Relaxed crystal structures

Ca2Ni12P7 (P-6), relaxed in r2SCAN:
{"group": "P-6", "cell": {"a": 9.007, "c": 3.651}, "sites": [["Ca", "1a", 0, 0, 0], ["Ca", "1d", "1/3", "2/3", 0.5], ["Ni", "3j", 0.0989, 0.393, 0], ["Ni", "3j", 0.3929, 0.2118, 0], ["Ni", "3k", 0.0466, 0.7627, 0.5], ["Ni", "3k", 0.5472, 0.1201, 0.5], ["P", "1e", "2/3", "1/3", 0], ["P", "3j", 0.0744, 0.6294, 0], ["P", "3k", 0.2643, 0.038, 0.5]]}

Ce2Ni12P7 (P-6), relaxed in r2SCAN:
{"group": "P-6", "cell": {"a": 9.022, "c": 3.721}, "sites": [["Ce", "1a", 0, 0, 0], ["Ce", "1d", "1/3", "2/3", 0.5], ["Ni", "3j", 0.0995, 0.3929, 0], ["Ni", "3j", 0.3941, 0.2091, 0], ["Ni", "3k", 0.0466, 0.763, 0.5], ["Ni", "3k", 0.5499, 0.1221, 0.5], ["P", "1e", "2/3", "1/3", 0], ["P", "3j", 0.069, 0.6293, 0], ["P", "3k", 0.2681, 0.038, 0.5]]}

Li5Ni9P7 (P-6), relaxed in r2SCAN:
{"group": "P-6", "cell": {"a": 8.953, "c": 3.614}, "sites": [["Li", "1a", 0, 0, 0], ["Li", "1d", "1/3", "2/3", 0.5], ["Li", "3j", 0.4514, 0.2202, 0], ["Ni", "3j", 0.1049, 0.725, 0], ["Ni", "3k", 0.0397, 0.2778, 0.5], ["Ni", "3k", 0.4977, 0.4529, 0.5], ["P", "1f", "2/3", "1/3", 0.5], ["P", "3j", 0.0804, 0.4603, 0], ["P", "3k", 0.2431, 0.2115, 0.5]]}

Mg5Ni9P7 (P-6), relaxed in r2SCAN:
{"group": "P-6", "cell": {"a": 9.229, "c": 3.637}, "sites": [["Mg", "1a", 0, 0, 0], ["Mg", "1d", "1/3", "2/3", 0.5], ["Mg", "3j", 0.4394, 0.2126, 0], ["Ni", "3j", 0.1152, 0.727, 0], ["Ni", "3k", 0.027, 0.261, 0.5], ["Ni", "3k", 0.5022, 0.461, 0.5], ["P", "1f", "2/3", "1/3", 0.5], ["P", "3j", 0.0903, 0.4711, 0], ["P", "3k", 0.2403, 0.2204, 0.5]]}

Nd2Ni12P7 (P-6), relaxed in r2SCAN:
{"group": "P-6", "cell": {"a": 9.035, "c": 3.732}, "sites": [["Nd", "1a", 0, 0, 0], ["Nd", "1d", "1/3", "2/3", 0.5], ["Ni", "3j", 0.097, 0.3933, 0], ["Ni", "3j", 0.3952, 0.2104, 0], ["Ni", "3k", 0.0453, 0.7601, 0.5], ["Ni", "3k", 0.5508, 0.1251, 0.5], ["P", "1e", "2/3", "1/3", 0], ["P", "3j", 0.0702, 0.6317, 0], ["P", "3k", 0.2689, 0.0371, 0.5]]}

Ca5Ni9P7 (P-6), relaxed in r2SCAN:
{"group": "P-6", "cell": {"a": 9.968, "c": 3.763}, "sites": [["Ca", "1a", 0, 0, 0], ["Ca", "1d", "1/3", "2/3", 0.5], ["Ca", "3j", 0.426, 0.2036, 0], ["Ni", "3j", 0.1281, 0.7277, 0], ["Ni", "3k", 0.0852, 0.3543, 0.5], ["Ni", "3k", 0.4811, 0.4509, 0.5], ["P", "1f", "2/3", "1/3", 0.5], ["P", "3j", 0.0901, 0.4827, 0], ["P", "3k", 0.2349, 0.2554, 0.5]]}
